Relaxed structures: Pm-3m PrHg(110) on Im-3m Ta(110)

3 cells of PrHg(110) on 8 of Ta(110), with [1-11] along [001]; the film is strained by −0.6% and −0.6% in the plane and +0.8% along its normal. The learned potential PET-MAD placed the film on the substrate, for up to three pairs of terminations. DFT then relaxed up to 6 Å on each side of the interface, with the rest of the substrate held and the rest of the film rigid, and the same atoms of each slab alone.

The interface (15 Hg, 15 Pr and 40 Ta atoms), relaxed in r2SCAN+rVV10:
70
Lattice="3.8036 5.3791 0 -7.6072 5.3791 0 0 0 38.4" pbc="T T F"
Ta -0.95 2.687 7.624
Ta -4.754 5.377 7.624
Ta -1.901 5.377 7.624
Ta 0.952 5.377 7.624
Ta -5.705 8.066 7.624
Ta -2.852 8.066 7.624
Ta 0.001 8.066 7.624
Ta -3.803 10.756 7.624
Ta -1.902 1.344 9.829
Ta 0.951 1.344 9.829
Ta -5.705 4.034 9.829
Ta -2.852 4.034 9.829
Ta 0 4.034 9.829
Ta 2.853 4.034 9.829
Ta -3.803 6.723 9.829
Ta -0.951 6.723 9.829
Ta 0 0 12.194
Ta -3.804 2.69 12.194
Ta -0.951 2.69 12.194
Ta 1.902 2.69 12.194
Ta -4.755 5.379 12.194
Ta -1.902 5.379 12.194
Ta 0.951 5.379 12.194
Ta -2.853 8.069 12.194
Ta -1.911 1.351 14.53
Ta -2.852 4.033 14.478
Ta 0 4.045 14.492
Ta -6.655 6.722 14.495
Ta -3.792 6.715 14.53
Ta -0.951 6.723 14.471
Ta -4.753 9.412 14.533
Ta -1.9 9.4 14.493
Ta -1.893 5.408 16.698
Ta -0.006 8.034 16.697
Ta -0.91 2.731 16.765
Ta 1.866 2.664 16.768
Ta -4.792 5.332 16.764
Ta 0.947 5.346 16.813
Ta -7.569 5.399 16.767
Ta -2.846 8.095 16.817
Hg -2.224 1.711 19.182
Hg -3.454 6.334 19.185
Hg -4.746 9.405 19.25
Pr -0.725 4.677 19.573
Pr -6.643 6.711 19.645
Pr -1.139 8.748 19.571
Pr 2.174 5.763 22.082
Pr -4.011 7.691 22.076
Pr -2.83 4.033 22.262
Hg -0.921 6.72 22.332
Hg 0.353 3.091 22.392
Hg -5.989 4.991 22.399
Pr 0.927 1.334 24.945
Hg -2.243 2.231 24.945
Hg 2.828 4.024 24.945
Pr -0.341 4.92 24.945
Hg -3.511 5.817 24.945
Pr -1.609 8.506 24.945
Pr -2.879 4.019 27.667
Pr 2.192 5.812 27.667
Pr -4.147 7.605 27.667
Hg 0.292 3.133 27.944
Hg -6.048 4.926 27.944
Hg -0.976 6.719 27.944
Hg -2.25 2.237 30.394
Hg 2.822 4.03 30.394
Hg -3.518 5.823 30.394
Pr 0.921 1.336 30.633
Pr -0.347 4.922 30.633
Pr -1.615 8.508 30.633

The strained slab of Pm-3m PrHg(110) alone (15 Hg and 15 Pr atoms), relaxed in r2SCAN+rVV10:
30
Lattice="3.8036 5.3791 0 -7.6072 5.3791 0 0 0 25.6" pbc="T T F"
Pr -0.218 4.932 7.347
Pr -6.562 6.721 7.343
Pr -1.487 8.518 7.341
Hg -2.121 2.242 7.517
Hg -3.389 5.828 7.516
Hg -4.657 9.41 7.516
Hg 0.414 3.135 9.936
Hg -5.925 4.928 9.937
Hg -0.851 6.731 9.936
Pr -2.752 4.037 10.138
Pr 2.316 5.824 10.138
Pr -4.024 7.617 10.137
Hg -2.121 2.241 12.785
Pr -0.219 4.931 12.785
Hg -3.389 5.827 12.785
Pr -6.559 6.723 12.785
Pr -1.487 8.517 12.785
Hg -4.657 9.413 12.785
Pr -2.757 4.029 15.507
Pr 2.314 5.822 15.507
Pr -4.025 7.615 15.507
Hg 0.414 3.143 15.783
Hg -5.926 4.936 15.783
Hg -0.854 6.729 15.783
Hg -2.128 2.247 18.233
Hg -3.396 5.833 18.233
Hg -4.664 9.419 18.233
Pr -0.225 4.933 18.473
Pr -6.565 6.726 18.473
Pr -1.493 8.519 18.473
